Relaxed point defects in HgCdSeS (R3m)

Each is one defect in a periodic cell, named by the atoms that it adds and removes. Nearby atoms may have rearranged, and its site needn't be the most stable one. Unless it was free, the lattice is the bulk crystal's, which may come from another functional.

One interstitial Cd atom (Cd13Hg12S12Se12, charge +1, atomic moments summing to 0.6 μB), relaxed in r2SCAN:
49
Lattice="-8.5252 2.461 -6.9658 -2.1313 -8.6135 -6.9658 -10.6565 1.2305 6.9658" pbc="T T T"
S -10.654 -6.146 -11.315
Cd -10.698 -3.67 -10.617
Se -4.194 -7.649 -8.029
Se -14.896 -3.728 -7.965
Se -10.594 -3.657 -7.959
Se -8.702 0.181 -8.024
Se -6.373 -3.68 -7.918
Hg -4.313 -5.3 -7.11
Hg -6.727 -1.088 -7.082
Hg -17.014 -4.917 -6.915
Hg -8.539 -4.924 -6.892
Hg -12.74 -4.78 -6.895
Hg -10.658 -1.264 -6.901
Hg -21.102 -4.806 -6.84
S -4.288 -4.902 -4.46
S -17.07 -4.928 -4.368
S -12.817 -4.94 -4.362
S -8.537 -4.923 -4.357
S -6.4 -1.254 -4.442
S -19.199 -1.242 -4.365
S -14.949 -1.247 -4.397
S -10.686 -1.249 -4.356
S -12.82 2.452 -4.354
Cd -14.958 -6.214 -3.736
Cd -10.679 -6.164 -3.667
Cd -6.402 -6.155 -3.658
Cd -12.837 -2.472 -3.651
Cd -10.682 1.219 -3.719
Cd -17.064 -2.467 -3.643
Cd -8.543 -2.46 -3.648
Cd -14.953 1.195 -3.647
Cd -6.401 1.197 -3.645
Cd -4.331 -2.493 -3.412
Se -10.355 1.4 -1.062
Se -10.561 -6.097 -1.004
Se -12.794 -2.449 -0.963
Se -8.54 -2.424 -0.991
Se -14.906 1.209 -0.959
Se -6.33 1.273 -0.988
Se -4.3 -2.489 -0.84
Hg -12.407 0.215 -0.234
Hg -6.498 -3.759 -0.006
Hg -10.626 -3.666 0.057
Hg -8.371 -0.03 0.076
Hg -4.299 0.001 0.067
Cd -14.852 -1.21 0.536
S -12.895 -0.063 2.43
S -8.554 -0.014 2.607
Cd -10.729 -1.231 3.233
